Relaxed structures from a DFT study of Al(C2H5)Cl2 adsorbed on Al-terminated RuAl(100)

They can include metastable forms and reference structures, such as a clean host or a free molecule. Learned potentials proposed many of the starting structures, and made any amorphous part.

A slab (Al49C2Cl2H5Ru36), relaxed in rev-vdW-DF2 with the first 48 atoms held:
94
Lattice="10.7907 0 0 -4.1503 9.9606 0 0 0 27.5" pbc="T T F"
Al 0 0 6
Al 4.15 0.83 6
Al 8.3 1.66 6
Al 1.66 2.49 6
Al 5.81 3.32 6
Al -0.83 4.15 6
Al 3.32 4.98 6
Al 7.471 5.81 6
Al 0.83 6.64 6
Al 4.98 7.471 6
Al -1.66 8.3 6
Al 2.49 9.131 6
Ru 2.075 0.415 7.496
Ru 6.225 1.245 7.496
Ru -0.415 2.075 7.496
Ru 3.735 2.905 7.496
Ru 7.886 3.735 7.496
Ru 1.245 4.565 7.496
Ru 5.395 5.395 7.496
Ru -1.245 6.225 7.496
Ru 2.905 7.056 7.496
Ru 7.055 7.886 7.496
Ru 0.415 8.716 7.496
Ru 4.565 9.546 7.496
Al 0 0 8.993
Al 4.15 0.83 8.993
Al 8.3 1.66 8.993
Al 1.66 2.49 8.993
Al 5.81 3.32 8.993
Al -0.83 4.15 8.993
Al 3.32 4.98 8.993
Al 7.471 5.81 8.993
Al 0.83 6.64 8.993
Al 4.98 7.471 8.993
Al -1.66 8.3 8.993
Al 2.49 9.131 8.993
Ru 2.075 0.415 10.489
Ru 6.225 1.245 10.489
Ru -0.415 2.075 10.489
Ru 3.735 2.905 10.489
Ru 7.886 3.735 10.489
Ru 1.245 4.565 10.489
Ru 5.395 5.395 10.489
Ru -1.245 6.225 10.489
Ru 2.905 7.056 10.489
Ru 7.055 7.886 10.489
Ru 0.415 8.716 10.489
Ru 4.565 9.546 10.489
Al 10.76 0.002 12.014
Al 4.159 0.835 11.958
Al 8.314 1.632 12.014
Al 1.647 2.484 11.965
Al 5.816 3.307 11.953
Al -0.83 4.136 11.965
Al 3.319 4.982 11.954
Al 7.471 5.821 11.958
Al 0.832 6.64 11.954
Al 4.975 7.505 11.991
Al -1.675 8.301 11.953
Al 2.524 9.139 11.991
Ru 2.09 0.418 13.51
Ru 6.249 1.241 13.521
Ru 3.735 2.908 13.51
Ru 7.882 3.751 13.509
Ru 1.248 4.57 13.494
Ru 5.396 5.377 13.485
Ru -1.243 6.226 13.51
Ru 2.911 7.065 13.514
Ru 7.042 7.906 13.521
Ru 0.397 8.71 13.485
Ru -0.43 2.053 13.558
Ru 4.58 9.569 14.068
Al 4.162 0.838 14.772
Al 1.654 2.503 14.771
Al 5.801 3.313 14.767
Al -0.816 4.15 14.77
Al 3.311 4.981 14.776
Al 7.473 5.825 14.772
Al 0.834 6.633 14.776
Al 5.011 7.322 14.82
Al -1.664 8.29 14.767
Al 2.34 9.102 14.82
Al 0.188 0.034 14.973
Al 8.259 1.848 14.972
Al 4.589 9.588 16.617
Cl 8.116 1.767 17.35
Cl -3.989 9.827 17.352
H 4.117 7.333 17.737
H 2.667 8.313 17.729
C 3.755 8.362 17.938
C 3.993 8.727 19.409
H 3.599 9.728 19.642
H 5.066 8.737 19.651
H 3.507 8.014 20.095

A slab (Al49C2Cl2H5Ru36), relaxed in rev-vdW-DF2 with the first 48 atoms held:
94
Lattice="10.7907 0 0 -4.1503 9.9606 0 0 0 27.5" pbc="T T F"
Al 0 0 6
Al 4.15 0.83 6
Al 8.3 1.66 6
Al 1.66 2.49 6
Al 5.81 3.32 6
Al -0.83 4.15 6
Al 3.32 4.98 6
Al 7.471 5.81 6
Al 0.83 6.64 6
Al 4.98 7.471 6
Al -1.66 8.3 6
Al 2.49 9.131 6
Ru 2.075 0.415 7.496
Ru 6.225 1.245 7.496
Ru -0.415 2.075 7.496
Ru 3.735 2.905 7.496
Ru 7.886 3.735 7.496
Ru 1.245 4.565 7.496
Ru 5.395 5.395 7.496
Ru -1.245 6.225 7.496
Ru 2.905 7.056 7.496
Ru 7.055 7.886 7.496
Ru 0.415 8.716 7.496
Ru 4.565 9.546 7.496
Al 0 0 8.993
Al 4.15 0.83 8.993
Al 8.3 1.66 8.993
Al 1.66 2.49 8.993
Al 5.81 3.32 8.993
Al -0.83 4.15 8.993
Al 3.32 4.98 8.993
Al 7.471 5.81 8.993
Al 0.83 6.64 8.993
Al 4.98 7.471 8.993
Al -1.66 8.3 8.993
Al 2.49 9.131 8.993
Ru 2.075 0.415 10.489
Ru 6.225 1.245 10.489
Ru -0.415 2.075 10.489
Ru 3.735 2.905 10.489
Ru 7.886 3.735 10.489
Ru 1.245 4.565 10.489
Ru 5.395 5.395 10.489
Ru -1.245 6.225 10.489
Ru 2.905 7.056 10.489
Ru 7.055 7.886 10.489
Ru 0.415 8.716 10.489
Ru 4.565 9.546 10.489
Al 0.008 0 11.957
Al 4.148 0.862 12.014
Al 8.277 1.654 11.96
Al 1.693 2.493 11.993
Al 5.779 3.311 12.013
Al -0.822 4.151 11.951
Al 3.331 4.949 11.995
Al 7.465 5.806 11.956
Al 0.833 6.636 11.954
Al 4.983 7.463 11.959
Al -1.656 8.307 11.957
Al 2.486 9.153 11.962
Ru 2.096 0.422 13.527
Ru -0.436 2.067 13.482
Ru 7.899 3.737 13.502
Ru 1.259 4.556 13.517
Ru 5.395 5.374 13.529
Ru -1.239 6.222 13.496
Ru 2.904 7.078 13.488
Ru 7.056 7.885 13.494
Ru 0.419 8.704 13.512
Ru 4.572 9.54 13.516
Ru 6.195 1.265 13.552
Ru 3.756 2.893 14.091
Al 8.29 1.646 14.768
Al 1.507 2.451 14.823
Al -0.831 4.155 14.767
Al 3.291 5.138 14.832
Al 7.48 5.824 14.763
Al 0.825 6.635 14.776
Al 4.994 7.458 14.776
Al -1.67 8.287 14.766
Al 2.499 9.15 14.772
Al -4.136 9.956 14.774
Al 4.178 0.642 14.981
Al 6.004 3.365 14.972
Al 3.807 2.893 16.637
H 0.667 3.168 17.302
Cl 5.973 3.489 17.341
Cl 4.028 0.668 17.36
H 2.553 4.805 17.836
C 2.666 3.721 18.037
C 1.284 3.08 18.218
H 1.361 2.006 18.451
H 0.7 3.554 19.024
H 3.24 3.656 18.978

A slab (Al49C2Cl2H5Ru36), relaxed in rev-vdW-DF2 with the first 48 atoms held:
94
Lattice="10.7907 0 0 -4.1503 9.9606 0 0 0 27.5" pbc="T T F"
Al 0 0 6
Al 4.15 0.83 6
Al 8.3 1.66 6
Al 1.66 2.49 6
Al 5.81 3.32 6
Al -0.83 4.15 6
Al 3.32 4.98 6
Al 7.471 5.81 6
Al 0.83 6.64 6
Al 4.98 7.471 6
Al -1.66 8.3 6
Al 2.49 9.131 6
Ru 2.075 0.415 7.496
Ru 6.225 1.245 7.496
Ru -0.415 2.075 7.496
Ru 3.735 2.905 7.496
Ru 7.886 3.735 7.496
Ru 1.245 4.565 7.496
Ru 5.395 5.395 7.496
Ru -1.245 6.225 7.496
Ru 2.905 7.056 7.496
Ru 7.055 7.886 7.496
Ru 0.415 8.716 7.496
Ru 4.565 9.546 7.496
Al 0 0 8.993
Al 4.15 0.83 8.993
Al 8.3 1.66 8.993
Al 1.66 2.49 8.993
Al 5.81 3.32 8.993
Al -0.83 4.15 8.993
Al 3.32 4.98 8.993
Al 7.471 5.81 8.993
Al 0.83 6.64 8.993
Al 4.98 7.471 8.993
Al -1.66 8.3 8.993
Al 2.49 9.131 8.993
Ru 2.075 0.415 10.489
Ru 6.225 1.245 10.489
Ru -0.415 2.075 10.489
Ru 3.735 2.905 10.489
Ru 7.886 3.735 10.489
Ru 1.245 4.565 10.489
Ru 5.395 5.395 10.489
Ru -1.245 6.225 10.489
Ru 2.905 7.056 10.489
Ru 7.055 7.886 10.489
Ru 0.415 8.716 10.489
Ru 4.565 9.546 10.489
Al 0.841 6.641 11.948
Al 4.153 0.834 11.955
Al 8.296 1.673 11.965
Al 1.663 2.49 11.954
Al 5.809 3.354 12.005
Al -0.851 4.144 11.958
Al 3.356 4.986 11.986
Al 7.442 5.805 12.012
Al 4.995 7.442 12.005
Al -1.676 8.297 11.96
Al 2.496 9.131 11.955
Al 6.639 9.946 11.964
Ru 2.073 0.418 13.494
Ru 6.223 1.24 13.512
Ru -0.41 2.069 13.508
Ru 3.744 2.911 13.507
Ru 1.234 4.559 13.488
Ru -1.216 6.231 13.493
Ru 2.918 7.053 13.503
Ru 0.417 8.714 13.496
Ru 4.561 9.559 13.512
Ru 7.861 3.745 13.557
Ru 7.04 7.868 13.562
Ru 5.423 5.403 13.987
Al 4.135 0.822 14.766
Al 8.304 1.67 14.781
Al 1.673 2.485 14.774
Al -0.829 4.132 14.755
Al 3.206 4.956 14.806
Al 0.847 6.648 14.771
Al -1.653 8.315 14.759
Al 2.475 9.129 14.767
Al -4.143 9.959 14.78
Al 5.793 3.161 14.928
Al 7.678 5.855 14.914
Al 4.903 7.618 14.917
Al 5.731 5.477 16.503
H -2.219 5.502 16.872
C 7.62 5.856 17.325
H -2.881 8.034 17.27
Cl 5.361 3.443 17.439
Cl 4.583 7.152 17.463
C -2.907 7.208 18.002
H 7.475 5.074 18.095
H -1.947 7.21 18.541
H 7.093 7.456 18.723

A slab (Al49C2Cl2H5Ru36), relaxed in rev-vdW-DF2 with the first 48 atoms held:
94
Lattice="10.7907 0 0 -4.1503 9.9606 0 0 0 27.5" pbc="T T F"
Al 0 0 6
Al 4.15 0.83 6
Al 8.3 1.66 6
Al 1.66 2.49 6
Al 5.81 3.32 6
Al -0.83 4.15 6
Al 3.32 4.98 6
Al 7.471 5.81 6
Al 0.83 6.64 6
Al 4.98 7.471 6
Al -1.66 8.3 6
Al 2.49 9.131 6
Ru 2.075 0.415 7.496
Ru 6.225 1.245 7.496
Ru -0.415 2.075 7.496
Ru 3.735 2.905 7.496
Ru 7.886 3.735 7.496
Ru 1.245 4.565 7.496
Ru 5.395 5.395 7.496
Ru -1.245 6.225 7.496
Ru 2.905 7.056 7.496
Ru 7.055 7.886 7.496
Ru 0.415 8.716 7.496
Ru 4.565 9.546 7.496
Al 0 0 8.993
Al 4.15 0.83 8.993
Al 8.3 1.66 8.993
Al 1.66 2.49 8.993
Al 5.81 3.32 8.993
Al -0.83 4.15 8.993
Al 3.32 4.98 8.993
Al 7.471 5.81 8.993
Al 0.83 6.64 8.993
Al 4.98 7.471 8.993
Al -1.66 8.3 8.993
Al 2.49 9.131 8.993
Ru 2.075 0.415 10.489
Ru 6.225 1.245 10.489
Ru -0.415 2.075 10.489
Ru 3.735 2.905 10.489
Ru 7.886 3.735 10.489
Ru 1.245 4.565 10.489
Ru 5.395 5.395 10.489
Ru -1.245 6.225 10.489
Ru 2.905 7.056 10.489
Ru 7.055 7.886 10.489
Ru 0.415 8.716 10.489
Ru 4.565 9.546 10.489
Al -0.003 0.007 11.951
Al 4.155 0.836 11.957
Al 8.29 1.692 11.993
Al 1.654 2.491 11.954
Al 5.84 3.33 12.014
Al -0.863 4.148 11.995
Al 3.342 4.985 11.962
Al 7.474 5.778 12.013
Al 0.822 6.64 11.959
Al 4.983 7.447 11.96
Al -1.662 8.293 11.957
Al 2.487 9.138 11.957
Ru 2.07 0.419 13.496
Ru 6.224 1.267 13.527
Ru -0.428 2.084 13.517
Ru 3.723 2.904 13.512
Ru 1.266 4.573 13.488
Ru -1.265 6.216 13.529
Ru 2.897 7.059 13.516
Ru 7.052 7.899 13.502
Ru 0.414 8.716 13.494
Ru 4.566 9.523 13.482
Ru 5.425 5.375 13.552
Ru 7.866 3.749 14.091
Al 0.005 0.001 14.767
Al 4.141 0.816 14.766
Al 8.323 1.503 14.823
Al 1.657 2.483 14.776
Al -0.674 4.184 14.832
Al 3.335 4.996 14.772
Al 0.814 6.648 14.776
Al 4.971 7.455 14.768
Al -1.652 8.314 14.763
Al 2.48 9.142 14.774
Al 5.625 3.274 14.981
Al 7.437 6.006 14.972
Al 7.846 3.795 16.638
H 9.305 1 17.302
Cl 7.564 6.024 17.341
Cl 5.706 3.145 17.359
H -0.702 3.369 17.843
C 9.044 3.057 18.039
C 8.982 1.535 18.217
H 7.96 1.193 18.445
H 9.64 1.177 19.026
H 8.76 3.56 18.98
